Relaxed structures from a DFT study of these cases:
- an O vacancy with added H near the interface of amorphous SiO2 on amorphous InGaZnO4 (model 2)
- an O vacancy near the interface of amorphous SiO2 on amorphous InGaZnO4 (model 2)

They can include metastable forms and reference structures, such as a clean host or a free molecule. Learned potentials proposed many of the starting structures, and made any amorphous part.

A periodic cell (Ga20HIn20O149Si35Zn20, charge +1), relaxed in r2SCAN:
245
Lattice="11 0 0 0 11 0 0 0 26.7144" pbc="T T T"
O 6.968 1.346 0.11
O 3.431 9.019 0.127
In 10.973 9.106 0.103
Zn 8.966 1.113 0.176
O 7.1 3.889 0.469
Zn 10.726 3.416 0.644
O 6.628 6.96 0.694
O 9.722 10.572 1.01
O 6.804 9.552 1.074
Ga 2.553 10.51 1.111
Zn 2.594 7.521 1.22
O 9.824 7.878 1.375
Zn 6.077 0.353 1.512
O 9.451 2.382 1.711
Zn 2.335 2.521 1.749
O 3.923 6.227 1.663
O 1.439 9.146 1.79
O 4.224 10.991 1.831
O 8.948 5.337 1.919
O 0.971 4.041 2.02
O 1.597 0.829 2.144
In 8.524 9.202 2.33
Zn 10.512 0.747 2.448
Zn 10.638 6.493 2.366
In 7.833 3.422 2.524
In 5.677 6.662 2.574
O 3.561 3.34 2.891
O 1.447 6.798 2.903
O 6.529 1.854 3.174
In 2.827 5.236 3.19
O 7.432 7.608 3.454
Ga 4.48 10.209 3.507
O 6.687 5.025 3.595
Ga 1.562 8.551 3.629
O 8.88 10.827 3.559
O 3.463 8.706 3.721
In 0.044 3.628 3.843
Ga 8.432 5.94 3.756
O 6.296 10.182 3.776
Zn 4.762 2.356 3.999
O 0.111 1.637 4.21
Zn 1.861 0.806 4.277
O 9.074 4.037 4.313
O 4.404 6.251 4.404
O 10.032 6.64 4.368
O 3.804 0.611 4.503
Ga 7.296 0.648 4.465
O 0.859 9.994 4.599
O 1.53 4.637 5.063
Zn 6.839 8.653 5.128
Zn 10.036 0.108 5.154
Ga 5.688 5.131 5.313
O 4.526 3.624 5.55
Ga 3.662 7.701 5.459
O 1.725 7.758 5.53
O 8.582 1.376 5.631
O 4.977 9.009 5.955
Ga 2.738 3.611 6.138
In 0.188 6.34 6.131
O 6.59 6.728 6.115
O 8.258 9.577 6.096
O 6.137 0.978 6.195
O 2.301 1.803 6.26
In 8.992 3.269 6.4
O 6.996 4.221 6.386
In 4.266 0.069 6.521
Ga 1.04 9.481 6.456
O 10.944 10.984 6.914
O 3.928 6.667 7.023
O 9.496 5.315 7.066
Zn 7.84 0.404 7.297
Zn 6.125 2.688 7.276
Ga 7.687 5.802 7.312
O 2.644 9.875 7.255
Ga 0.845 1.495 7.417
O 10.856 3.043 7.39
O 10.819 8.322 7.43
Zn 5.513 7.746 7.496
Ga 8.997 8.844 7.583
O 2.782 4.119 7.892
O 8.016 2.277 8.121
O 1.021 6.09 8.178
O 8.161 7.396 8.343
Ga 2.93 5.962 8.372
O 4.389 0.62 8.577
Zn 10.999 4.486 8.702
O 8.335 10.134 8.786
Zn 3.31 2.512 8.873
O 5.372 3.065 9.001
O 1.633 1.449 9.081
O 7.164 5.233 9.056
O 5.377 8.746 9.054
Ga 0.624 7.822 9.225
In 3.491 9.717 9.176
O 2.536 7.739 9.536
Ga 8.575 2.699 9.809
O 4.145 5.764 9.807
Ga 8.677 6.176 9.813
Ga 5.627 4.648 9.922
O 0.479 9.582 10.032
Zn 9.799 10.572 10.026
O 9.469 4.386 10.141
O 9.941 1.509 10.155
O 10.286 7.081 10.225
In 6.981 8.947 10.326
In 5.245 1.341 10.43
Ga 0.67 1.992 10.53
O 3.661 2.646 10.847
O 1.02 3.819 10.825
O 7.331 2.156 11.095
Ga 3.688 7.09 11.135
O 3.467 10.604 11.058
O 7.854 7.123 11.183
O 6.069 10.637 11.329
O 8.701 9.742 11.527
Ga 2.719 3.926 11.664
O 5.9 4.75 11.75
In 1.544 10.12 11.75
Zn 10.557 4.672 11.923
O 5.294 7.882 11.872
O 0.893 1.111 12.113
O 2.98 5.693 12.243
In 9.642 7.953 12.249
O 2.695 8.278 12.27
In 7.621 0.407 12.457
Zn 6.928 3.402 12.666
O 10.771 6.31 12.835
In 6.68 6.42 12.789
In 4.382 9.668 12.772
Zn 1.459 7.049 13.168
O 0.293 9.071 13.312
O 2.586 3.427 13.434
O 6.219 1.851 13.504
O 8.077 4.742 13.547
O 10.335 3.473 13.625
O 8.166 7.589 13.845
O 2.434 10.495 13.809
O 8.985 0.74 13.867
In 0.948 2.11 13.913
O 5.614 10.496 14.202
In 3.468 5.08 14.275
O 5.28 6.222 14.429
Si 1.129 9.86 14.499
Si 9.174 4.113 14.597
Si 5.636 1.013 14.774
O 0.167 0.081 15.021
O 2.165 6.508 15.069
Si 9.521 0.005 15.169
O 4.173 1.575 15.206
Si 8.172 8.121 15.374
O 8.965 9.514 15.357
O 8.308 3.062 15.485
O 4.025 8.239 15.626
O 1.661 2.505 15.749
Si 5.303 7.246 15.724
O 9.866 5.044 15.757
O 6.604 8.159 15.811
O 1.435 8.917 15.771
O 6.599 1.188 16.086
Si 3.192 2.433 16.138
Si 2.518 7.762 16.054
O 3.906 4.006 16.196
O 9.188 0.81 16.525
Si 7.989 1.891 16.547
O 8.871 7.253 16.529
O 5.109 6.242 16.984
Si 9.431 5.858 17.093
Si 4.698 4.759 17.462
O 2.552 7.466 17.631
O 3.219 1.926 17.657
O 5.983 3.928 17.892
O 8.304 5.09 17.967
O 7.998 2.45 18.072
O 10.612 6.189 18.155
O 0.781 0.779 18.388
Si 7.448 3.876 18.584
O 3.741 4.815 18.738
Si 2.059 1.762 18.76
O 1.46 3.192 19.224
Si 2.607 7.894 19.19
O 9.913 9.739 19.236
O 3.002 9.444 19.403
Si 10.885 0.035 19.533
Si 10.9 6.527 19.719
O 1.177 7.505 19.812
O 2.923 1.075 19.95
O 3.694 7.051 20.025
O 7.399 3.986 20.208
Si 3.856 5.466 20.223
O 9.926 1.109 20.305
O 0.158 5.115 20.505
O 9.735 7.397 20.463
Si 2.59 10.591 20.481
Si 1.31 3.97 20.633
Si 9.333 8.965 20.585
O 0.991 10.511 20.613
O 5.284 5.311 20.926
O 7.741 8.995 20.963
O 2.683 4.734 21.059
Si 6.492 4.417 21.488
Si 9.388 0.57 21.744
O 1.027 2.806 21.731
O 7.765 0.496 21.85
O 9.85 9.97 21.81
O 3.26 10.446 21.912
O 5.832 3.114 22.18
Si 7.272 9.963 22.21
O 5.69 9.746 22.352
O 7.274 5.248 22.649
O 10.022 1.524 22.885
Si 4.427 10.512 22.996
Si 0.484 2.192 23.112
O 4.962 0.975 23.405
O 9.68 4.979 23.533
O 8.677 7.335 23.538
Si 5.31 2.523 23.57
O 7.918 9.745 23.695
Si 8.291 5.791 23.788
O 1.337 1.12 23.995
O 3.927 3.214 24.122
O 1.183 5.958 24.119
O 0.557 3.426 24.155
O 3.793 9.85 24.315
Si 0.014 4.889 24.392
Si 8.86 8.675 24.456
O 6.457 2.825 24.706
O 3.409 7.278 24.85
O 10.349 9.069 24.851
Si 2.24 6.288 25.325
Si 4.027 8.69 25.393
O 5.63 8.539 25.507
Si 1.143 1.216 25.62
Si 3.448 3.372 25.656
O 2.861 4.86 25.85
O 8.151 8.319 25.889
O 10.656 5.021 26.05
O 10.717 1.829 26.115
O 2.3 2.31 26.209
Si 6.314 2.76 26.329
O 1.469 10.783 26.281
H 0.221 5.798 26.429
O 1.317 6.925 26.51
O 4.708 2.957 26.616
In 8.114 5.678 26.556
Si 6.734 8.404 26.654

A periodic cell (Ga20HIn20O149Si35Zn20, charge +1), relaxed in r2SCAN:
245
Lattice="11 0 0 0 11 0 0 0 26.7144" pbc="T T T"
In 0.028 9.05 0.085
Zn 8.957 1.065 0.238
O 6.95 1.359 0.221
O 3.477 9.053 0.159
O 7.186 3.917 0.502
Zn 10.64 3.381 0.619
O 6.704 6.894 0.693
O 6.814 9.486 1.013
O 9.755 10.507 1.01
Ga 2.547 10.533 1.142
O 9.811 7.753 1.241
Zn 2.708 7.594 1.307
Zn 6.081 0.252 1.547
Zn 2.273 2.585 1.719
O 3.99 6.242 1.7
O 9.444 2.328 1.76
Zn 10.932 6.266 1.79
O 1.436 9.166 1.826
O 4.211 0.001 1.864
O 0.897 4.122 1.959
O 9.063 5.31 1.996
O 1.578 0.87 2.131
In 8.588 9.142 2.278
Zn 10.516 0.721 2.476
In 7.893 3.44 2.607
In 5.764 6.648 2.588
O 3.472 3.342 2.936
O 1.433 6.766 2.917
O 6.547 1.914 3.231
In 2.887 5.286 3.25
O 7.492 7.637 3.433
Ga 4.464 10.19 3.535
O 8.894 10.785 3.543
O 6.793 5.064 3.621
Ga 1.5 8.507 3.654
O 3.433 8.693 3.714
O 6.296 10.215 3.703
In 0.122 3.639 3.846
Ga 8.614 6.018 3.755
Zn 4.758 2.369 3.973
O 0.141 1.649 4.238
Zn 1.872 0.799 4.255
O 9.182 4.096 4.366
O 4.469 6.272 4.421
O 3.802 0.618 4.502
Ga 7.309 0.654 4.45
O 10.01 6.844 4.559
O 0.853 9.994 4.604
O 1.585 4.647 5.074
Zn 6.886 8.666 5.097
Zn 10.042 0.088 5.154
Ga 5.763 5.141 5.305
O 4.574 3.642 5.532
Ga 3.681 7.725 5.456
O 1.746 7.766 5.546
O 8.602 1.381 5.607
O 5.01 9.039 5.904
Ga 2.791 3.616 6.136
O 6.63 6.745 6.128
O 8.266 9.604 6.106
O 6.154 0.976 6.197
In 0.194 6.361 6.17
O 2.367 1.805 6.298
In 9.033 3.266 6.401
O 7.042 4.227 6.394
In 4.266 0.106 6.521
Ga 1.058 9.485 6.461
O 10.966 10.99 6.918
O 3.944 6.714 7.032
O 9.526 5.293 7.171
O 2.67 9.877 7.249
Zn 7.848 0.404 7.284
Zn 6.152 2.696 7.264
Ga 7.716 5.808 7.325
Ga 0.881 1.494 7.414
O 10.894 3.038 7.386
Zn 5.549 7.776 7.467
O 10.844 8.339 7.462
Ga 9.02 8.851 7.577
O 2.833 4.131 7.885
O 8.041 2.272 8.116
O 1.048 6.095 8.193
Ga 2.955 5.969 8.363
O 8.183 7.413 8.359
O 4.403 0.624 8.582
Zn 10.969 4.505 8.675
O 8.354 10.139 8.785
Zn 3.325 2.516 8.868
O 5.398 3.063 8.995
O 5.404 8.759 9.033
O 1.651 1.446 9.089
O 7.17 5.248 9.065
Ga 0.641 7.822 9.238
In 3.517 9.715 9.167
O 2.555 7.752 9.551
Ga 8.584 2.699 9.805
O 4.15 5.761 9.81
Ga 8.694 6.174 9.815
Ga 5.633 4.647 9.916
O 0.487 9.578 10.044
Zn 9.82 10.575 10.017
O 9.946 1.51 10.166
O 9.473 4.381 10.155
O 10.312 7.063 10.242
In 7.018 8.95 10.292
In 5.263 1.339 10.422
Ga 0.677 1.995 10.524
O 3.685 2.65 10.842
O 1.031 3.812 10.842
O 7.338 2.155 11.093
Ga 3.685 7.087 11.129
O 3.482 10.599 11.054
O 7.868 7.127 11.181
O 6.087 10.626 11.316
O 8.723 9.741 11.523
Ga 2.73 3.916 11.66
In 1.561 10.118 11.746
O 5.892 4.745 11.751
Zn 10.569 4.682 11.91
O 5.294 7.868 11.859
O 0.9 1.104 12.104
O 2.971 5.689 12.237
In 9.65 7.949 12.246
O 2.702 8.273 12.283
In 7.643 0.405 12.43
Zn 6.912 3.391 12.662
In 4.402 9.657 12.746
In 6.678 6.419 12.77
O 10.766 6.302 12.86
Zn 1.454 7.051 13.164
O 0.299 9.062 13.312
O 2.604 3.415 13.436
O 6.205 1.829 13.491
O 8.068 4.735 13.537
O 10.336 3.464 13.612
O 8.157 7.583 13.84
O 2.439 10.495 13.805
O 8.98 0.74 13.865
In 0.953 2.107 13.891
O 5.608 10.466 14.201
In 3.468 5.087 14.253
O 5.279 6.226 14.425
Si 1.137 9.857 14.491
Si 9.17 4.101 14.573
Si 5.627 0.985 14.757
O 0.169 0.073 15.011
O 2.171 6.503 15.081
O 4.168 1.537 15.217
Si 9.527 10.994 15.153
O 8.961 9.508 15.349
Si 8.169 8.116 15.364
O 8.3 3.048 15.46
O 1.647 2.474 15.741
O 9.857 5.024 15.747
Si 5.302 7.238 15.724
O 4.028 8.236 15.653
O 6.609 8.142 15.831
O 1.438 8.919 15.77
O 6.599 1.158 16.065
Si 3.178 2.409 16.123
Si 2.516 7.762 16.057
O 3.898 3.981 16.161
O 9.195 0.796 16.513
Si 7.989 1.864 16.504
O 8.887 7.254 16.517
O 5.103 6.22 16.978
Si 9.416 5.846 17.067
Si 4.658 4.74 17.429
O 2.527 7.48 17.641
O 3.195 1.933 17.659
O 5.924 3.904 17.913
O 8.252 5.092 17.92
O 7.981 2.433 18.028
O 10.577 6.153 18.159
O 0.772 0.735 18.381
Si 7.423 3.853 18.511
O 3.648 4.806 18.668
Si 2.035 1.739 18.755
O 1.4 3.15 19.235
Si 2.568 7.892 19.2
O 9.89 9.714 19.247
Si 10.873 0.01 19.532
O 2.991 9.426 19.457
Si 10.867 6.503 19.716
O 1.131 7.497 19.813
O 2.901 1.06 19.952
O 3.645 7.019 20.026
O 7.404 3.939 20.15
Si 3.77 5.428 20.157
O 9.922 1.093 20.301
O 0.118 5.096 20.506
O 9.681 7.363 20.457
Si 2.567 10.587 20.515
Si 1.253 3.933 20.641
Si 9.311 8.944 20.594
O 0.967 10.491 20.625
O 5.23 5.227 20.8
O 2.643 4.692 21.035
O 7.715 8.945 20.996
Si 6.466 4.408 21.359
Si 9.383 0.559 21.741
O 7.754 0.492 21.801
O 0.985 2.797 21.759
H 7.502 6.403 21.781
O 9.821 9.95 21.815
O 3.219 10.47 21.96
Si 7.246 9.979 22.203
O 7.323 5.589 22.297
O 5.661 9.79 22.32
O 6 3.271 22.357
O 10 1.495 22.897
Si 4.418 10.557 23.01
Si 0.443 2.203 23.153
O 4.956 1.052 23.333
O 9.556 4.97 23.506
O 8.717 7.392 23.463
Si 5.348 2.565 23.66
O 7.875 9.776 23.692
Si 8.27 5.888 23.886
O 1.341 1.15 24.01
O 3.977 3.283 24.186
O 0.459 3.44 24.18
O 0.939 5.965 24.342
Si 8.859 8.721 24.43
O 3.873 9.883 24.358
Si 10.796 4.838 24.542
O 6.485 2.775 24.803
O 10.327 9.146 24.843
O 3.193 7.331 24.871
Si 3.981 8.662 25.407
Si 2.071 6.313 25.46
O 5.569 8.345 25.499
Si 1.161 1.209 25.642
Si 3.451 3.437 25.717
O 8.12 8.265 25.811
O 2.796 4.896 25.905
O 10.724 1.762 26.146
O 10.233 4.836 26.079
O 2.321 2.325 26.219
O 1.52 10.769 26.271
Si 6.335 2.788 26.432
Si 6.72 8.321 26.615
O 4.725 3.058 26.68
In 8.296 5.699 26.693
O 1.304 7.004 26.71

A periodic cell (Ga20HIn20O149Si35Zn20, charge +3), relaxed in HSE06:
245
Lattice="11 0 0 0 11 0 0 0 26.7144" pbc="T T T"
O 3.51 9.11 0.101
In 0.065 9.206 0.139
Zn 8.964 1.191 0.227
O 6.877 1.454 0.172
In 8.914 6.315 0.334
H 6.606 4.89 0.439
O 7.042 4.014 0.458
Zn 10.603 3.583 0.589
O 6.797 6.677 0.662
O 6.842 9.315 0.743
Zn 5.874 10.984 0.849
O 9.691 10.6 1.019
Ga 2.563 10.615 1.132
Zn 2.68 7.604 1.212
O 9.796 7.916 1.348
O 9.374 2.476 1.69
Zn 2.275 2.681 1.741
O 4.061 6.353 1.69
O 4.271 0.046 1.776
O 1.478 9.247 1.815
O 0.895 4.123 1.95
O 1.642 0.939 2.131
O 9.169 5.385 2.154
In 8.433 9.377 2.334
Zn 10.536 0.855 2.471
Zn 10.78 6.69 2.577
In 5.777 6.762 2.654
In 7.945 3.48 2.771
O 3.525 3.447 2.908
O 1.608 6.925 2.921
In 2.964 5.368 3.259
O 7.526 7.713 3.405
O 6.604 2.099 3.451
Ga 4.619 10.344 3.486
O 8.96 10.939 3.557
O 6.815 5.152 3.652
Ga 1.723 8.682 3.675
O 3.604 8.833 3.714
O 6.442 10.254 3.676
In 0.153 3.73 3.857
Ga 8.531 6.041 3.924
Zn 4.78 2.487 4.011
O 0.168 1.743 4.181
Zn 1.931 0.915 4.327
O 9.211 4.15 4.426
O 4.514 6.364 4.422
O 3.911 0.693 4.51
Ga 7.36 0.76 4.514
O 10.104 6.825 4.462
O 0.976 10.095 4.622
O 1.595 4.756 5.06
Zn 6.947 8.754 5.149
Zn 10.105 0.168 5.18
Ga 5.757 5.209 5.374
O 4.544 3.767 5.533
O 1.837 7.846 5.532
Ga 3.763 7.807 5.495
O 8.684 1.452 5.674
O 5.107 9.082 5.947
O 6.715 6.791 6.088
O 8.406 9.624 6.07
O 6.248 0.99 6.236
O 2.331 1.911 6.213
Ga 2.781 3.713 6.154
In 0.265 6.439 6.212
O 7.056 4.274 6.412
In 4.382 0.11 6.537
In 9.093 3.335 6.479
Ga 1.138 9.564 6.48
O 0.049 0.057 6.916
O 9.56 5.394 7.042
O 4.036 6.73 7.024
O 2.768 9.914 7.241
Zn 7.961 0.467 7.336
Zn 6.245 2.726 7.323
Ga 7.771 5.855 7.326
Ga 0.922 1.578 7.419
O 10.944 3.127 7.448
O 10.918 8.387 7.437
Zn 5.629 7.797 7.503
Ga 9.086 8.887 7.585
O 2.84 4.195 7.905
O 8.1 2.343 8.158
O 1.099 6.147 8.201
O 8.23 7.453 8.341
Ga 3.015 6.046 8.377
O 4.455 0.669 8.581
Zn 0.183 4.5 8.828
O 8.421 10.17 8.774
Zn 3.381 2.581 8.887
O 5.433 3.109 9.018
O 5.464 8.816 9.038
O 1.713 1.505 9.069
O 7.215 5.303 9.053
In 3.579 9.757 9.18
Ga 0.689 7.873 9.257
O 2.605 7.789 9.532
O 4.208 5.812 9.809
Ga 8.733 6.218 9.825
Ga 8.644 2.738 9.857
Ga 5.688 4.699 9.922
O 0.535 9.622 10.043
Zn 9.846 10.594 10.059
O 10 1.535 10.164
O 9.51 4.429 10.165
O 10.334 7.128 10.228
In 7.038 8.976 10.329
In 5.301 1.383 10.434
Ga 0.734 1.985 10.523
O 1.054 3.829 10.796
O 3.72 2.675 10.86
O 7.381 2.176 11.112
O 3.493 10.602 11.058
Ga 3.713 7.094 11.151
O 7.881 7.148 11.186
O 6.108 10.666 11.296
O 8.727 9.752 11.529
Ga 2.743 3.926 11.672
O 5.942 4.771 11.746
In 1.584 10.117 11.765
Zn 10.572 4.68 11.938
O 5.313 7.891 11.862
O 0.941 1.112 12.104
O 3.002 5.688 12.239
In 9.645 7.959 12.266
O 2.717 8.271 12.274
In 7.638 0.419 12.441
Zn 6.908 3.4 12.691
In 4.404 9.659 12.734
O 10.775 6.323 12.833
In 6.672 6.436 12.781
Zn 1.455 7.075 13.182
O 0.317 9.046 13.312
O 2.547 3.443 13.437
O 6.188 1.818 13.48
O 10.33 3.471 13.614
O 8.056 4.733 13.581
O 8.138 7.578 13.839
O 2.444 10.467 13.807
O 8.979 0.695 13.867
In 0.928 2.108 13.889
O 5.601 10.451 14.175
In 3.43 5.086 14.275
O 5.23 6.237 14.419
Si 1.143 9.842 14.497
Si 9.16 4.078 14.588
Si 5.613 0.962 14.739
O 0.164 0.048 15.001
O 2.156 6.508 15.104
O 4.157 1.51 15.204
Si 9.529 10.948 15.15
O 8.967 9.464 15.35
O 8.318 2.984 15.437
Si 8.139 8.098 15.365
O 1.622 2.412 15.734
Si 5.28 7.204 15.749
O 9.833 4.985 15.786
O 6.584 8.113 15.834
O 4.011 8.205 15.767
O 1.434 8.918 15.786
O 6.595 1.112 16.034
Si 3.148 2.346 16.116
Si 2.486 7.75 16.103
O 3.837 3.928 16.153
O 9.187 0.734 16.513
Si 7.986 1.802 16.472
O 8.846 7.225 16.516
O 5.104 6.141 16.968
Si 9.298 5.803 17.066
Si 4.615 4.676 17.408
O 3.146 1.812 17.638
O 2.41 7.463 17.692
O 8.11 5.04 17.85
O 5.837 3.78 17.886
O 7.962 2.372 17.985
O 10.371 6.133 18.262
O 0.746 0.565 18.43
Si 7.344 3.763 18.456
O 3.58 4.792 18.622
Si 2.007 1.604 18.742
O 1.358 3.013 19.221
Si 2.462 7.851 19.249
O 9.926 9.486 19.414
O 2.918 9.357 19.565
Si 10.857 10.875 19.597
Si 10.862 6.382 19.746
O 0.976 7.511 19.844
O 2.872 0.974 19.965
O 7.37 3.817 20.075
Si 3.753 5.361 20.122
O 3.458 6.931 20.098
O 9.84 0.939 20.294
O 0.177 5.001 20.495
Si 1.3 3.807 20.616
Si 2.523 10.541 20.599
O 5.25 5.26 20.652
O 0.924 10.45 20.742
O 9.656 7.138 20.839
Si 9.298 8.896 20.788
O 2.695 4.527 21.011
O 7.706 8.883 21.084
Si 6.539 4.541 21.242
Si 9.338 0.531 21.778
O 0.955 2.746 21.769
O 7.5 5.728 21.837
O 7.725 0.436 21.878
O 9.788 9.922 21.968
O 3.136 10.479 22.068
O 5.592 9.857 22.247
Si 7.174 9.947 22.249
O 6.019 3.492 22.339
Si 8.905 6.329 22.257
O 9.93 1.517 22.89
O 9.734 5.19 22.997
Si 4.418 10.674 22.994
O 4.926 1.197 23.191
Si 0.347 2.257 23.162
O 8.984 7.575 23.218
Si 5.312 2.715 23.546
O 7.692 9.665 23.78
O 1.262 1.258 24.044
O 3.932 3.399 24.107
O 0.237 3.533 24.133
O 0.853 6.08 24.239
Si 10.659 5.002 24.323
Si 8.824 8.682 24.387
O 4.083 10.036 24.434
O 6.411 2.832 24.749
O 3.064 7.514 24.69
O 10.153 9.236 25.003
Si 1.99 6.474 25.329
Si 3.966 8.704 25.337
O 5.475 8.085 25.445
Si 3.383 3.593 25.617
O 8.067 7.806 25.597
Si 1.137 1.348 25.666
O 9.935 5.013 25.803
O 2.751 5.07 25.779
O 10.715 1.907 26.189
O 2.279 2.487 26.165
Si 6.214 2.838 26.348
O 1.507 10.899 26.283
Si 6.679 8.034 26.471
O 4.646 3.21 26.605
O 1.262 7.202 26.572

A periodic cell (Ga20HIn20O149Si35Zn20, charge +1), relaxed in HSE06:
245
Lattice="11 0 0 0 11 0 0 0 26.7144" pbc="T T T"
O 3.393 9.034 0.054
In 10.922 9.045 0.061
O 6.934 1.55 0.182
Zn 9.012 1.223 0.267
In 8.559 5.957 0.353
O 7.348 4.068 0.484
O 6.697 6.854 0.704
O 6.794 9.459 0.678
Zn 5.847 0.146 0.81
Zn 10.752 3.507 0.867
O 9.684 10.543 0.961
Ga 2.494 10.537 1.051
Zn 2.593 7.554 1.194
O 9.608 7.778 1.252
O 3.916 6.277 1.702
O 4.218 10.994 1.706
Zn 2.402 2.546 1.833
O 1.374 9.2 1.766
O 9.468 2.379 1.855
O 1.624 0.849 2.156
O 1.045 4.05 2.217
In 8.364 9.279 2.233
O 9.098 5.34 2.273
Zn 10.544 0.72 2.485
Zn 10.633 6.675 2.522
In 5.685 6.629 2.597
In 7.898 3.467 2.658
O 1.462 6.885 2.934
O 3.619 3.402 2.958
In 2.802 5.269 3.208
O 6.614 2.048 3.415
O 7.419 7.653 3.412
Ga 4.559 10.295 3.413
O 8.931 10.796 3.529
Ga 1.651 8.632 3.626
O 6.736 5.084 3.675
O 3.534 8.789 3.681
O 6.373 10.213 3.669
In 0.076 3.614 3.991
Ga 8.44 5.999 3.966
Zn 4.822 2.426 4.067
Zn 1.91 0.824 4.31
O 0.148 1.622 4.253
Ga 7.358 0.681 4.433
O 4.42 6.271 4.414
O 3.871 0.634 4.478
O 9.139 4.078 4.486
O 10.009 6.798 4.51
O 0.921 10.02 4.615
O 1.554 4.693 5.129
Zn 6.88 8.704 5.093
Zn 10.063 0.075 5.175
Ga 5.701 5.162 5.368
Ga 3.714 7.729 5.456
O 1.798 7.799 5.539
O 4.554 3.671 5.631
O 8.624 1.34 5.657
O 5.041 9.016 5.933
O 6.673 6.727 6.1
O 8.311 9.566 6.087
O 6.171 0.961 6.223
Ga 2.765 3.651 6.178
In 0.232 6.394 6.177
O 2.337 1.839 6.256
O 7.021 4.232 6.432
In 4.317 0.067 6.509
In 8.995 3.236 6.464
Ga 1.105 9.493 6.468
O 0.012 10.98 6.924
O 3.987 6.681 7.026
O 9.545 5.316 7.131
Zn 7.849 0.386 7.3
Zn 6.137 2.689 7.29
Ga 7.731 5.794 7.339
O 2.716 9.885 7.251
Ga 0.887 1.505 7.415
O 10.877 3.034 7.385
O 10.868 8.335 7.437
Zn 5.577 7.759 7.477
Ga 9.038 8.835 7.575
O 2.805 4.144 7.928
O 8.028 2.268 8.154
O 1.06 6.112 8.185
O 8.192 7.402 8.345
Ga 2.971 5.989 8.378
O 4.42 0.628 8.576
Zn 10.968 4.522 8.652
O 8.371 10.12 8.774
Zn 3.327 2.532 8.904
O 5.396 3.075 9.024
O 5.432 8.761 9.033
O 1.653 1.474 9.084
O 7.178 5.26 9.076
Ga 0.652 7.829 9.242
In 3.556 9.715 9.169
O 2.566 7.751 9.534
Ga 8.6 2.694 9.835
O 4.17 5.777 9.818
Ga 8.695 6.183 9.826
Ga 5.647 4.661 9.933
O 0.489 9.579 10.039
Zn 9.812 10.571 10.032
O 9.485 4.386 10.141
O 9.964 1.507 10.167
O 10.301 7.087 10.225
In 7.018 8.954 10.307
In 5.276 1.352 10.416
Ga 0.689 1.992 10.537
O 3.701 2.64 10.874
O 1.048 3.796 10.877
O 3.469 10.568 11.045
O 7.353 2.148 11.112
Ga 3.686 7.073 11.149
O 7.857 7.13 11.184
O 6.081 10.636 11.285
O 8.701 9.73 11.518
Ga 2.74 3.899 11.7
In 1.555 10.109 11.736
O 5.926 4.751 11.756
Zn 10.58 4.664 11.928
O 5.284 7.869 11.872
O 0.917 1.096 12.11
O 2.994 5.673 12.256
In 9.634 7.947 12.251
O 2.687 8.258 12.268
In 7.597 0.389 12.442
Zn 6.916 3.387 12.689
In 4.366 9.638 12.743
O 10.763 6.313 12.826
In 6.669 6.42 12.781
Zn 1.441 7.061 13.192
O 0.305 9.051 13.294
O 6.184 1.822 13.485
O 2.604 3.426 13.471
O 10.346 3.426 13.597
O 8.078 4.698 13.579
O 8.147 7.558 13.835
O 2.434 10.482 13.784
O 8.915 0.587 13.891
In 0.971 2.095 13.901
O 5.551 10.476 14.165
In 3.45 5.103 14.288
O 5.273 6.228 14.43
Si 1.135 9.851 14.473
Si 9.19 4.043 14.585
Si 5.601 0.98 14.749
O 0.159 0.059 14.979
O 2.168 6.53 15.094
Si 9.529 10.884 15.166
O 4.179 1.578 15.254
O 8.367 2.941 15.443
Si 8.165 8.043 15.377
O 9.073 9.364 15.395
O 4.024 8.265 15.598
O 1.647 2.444 15.749
O 9.897 4.953 15.75
Si 5.291 7.265 15.71
O 6.598 8.17 15.797
O 1.436 8.932 15.757
O 6.607 1.084 16.024
Si 2.529 7.796 16.057
Si 3.17 2.436 16.153
O 3.831 4.031 16.191
O 9.181 0.673 16.519
Si 7.999 1.762 16.475
O 8.757 7.09 16.517
O 5.044 6.276 16.971
Si 9.456 5.763 17.08
Si 4.726 4.756 17.398
O 6.079 3.94 17.54
O 2.577 7.566 17.641
O 3.193 1.994 17.694
O 7.965 2.31 17.99
O 8.435 4.934 18.021
O 10.651 6.212 18.08
O 0.781 0.826 18.392
Si 7.426 3.752 18.419
Si 2.045 1.806 18.802
O 3.928 4.729 18.778
Si 2.621 7.94 19.21
O 9.874 9.803 19.181
O 1.432 3.211 19.314
Si 10.875 0.063 19.508
O 3.057 9.459 19.535
Si 10.894 6.594 19.641
O 1.162 7.576 19.777
O 2.901 1.098 19.979
O 7.125 3.732 19.992
O 3.694 7.031 19.982
Si 3.905 5.465 20.224
O 9.938 1.132 20.307
O 9.671 7.44 20.304
O 0.159 5.221 20.472
Si 9.263 8.991 20.49
Si 2.561 10.63 20.545
O 0.963 10.505 20.585
Si 1.282 4.068 20.675
O 7.665 9.066 20.853
O 2.699 4.776 21.042
O 5.315 5.365 20.982
Si 6.524 4.364 21.332
Si 9.4 0.538 21.716
O 7.78 0.532 21.82
O 9.793 9.928 21.756
O 0.905 3.053 21.871
O 3.146 10.592 22.03
O 7.735 5.16 22.059
Si 7.21 10.025 22.112
O 5.615 9.954 22.197
O 5.882 3.226 22.273
O 10.067 1.369 22.902
Si 4.412 10.657 23.005
O 8.786 7.458 23.099
Si 0.247 2.424 23.187
Si 7.921 6.108 23.345
O 4.924 1.113 23.486
O 7.755 9.7 23.63
Si 5.321 2.661 23.656
H 6.587 6.352 23.903
O 10.572 3.602 24.035
O 1.335 1.675 24.126
O 3.969 3.398 24.214
O 0.639 5.938 24.348
Si 8.793 8.625 24.256
O 3.958 9.888 24.336
O 8.836 5.406 24.508
O 2.964 7.405 24.659
O 6.481 2.959 24.77
Si 10.391 4.984 24.777
O 10.177 9.098 24.853
Si 1.866 6.401 25.326
Si 3.868 8.61 25.296
O 5.402 8.092 25.444
O 8 7.916 25.555
Si 1.219 1.454 25.729
Si 3.48 3.638 25.736
O 2.683 5.044 25.816
O 1.542 10.949 26.197
O 10.808 1.973 26.303
O 2.423 2.493 26.346
Si 6.397 3.036 26.396
O 10.293 4.954 26.399
Si 6.646 8.15 26.435
O 1.196 7.194 26.56
O 4.803 3.389 26.679
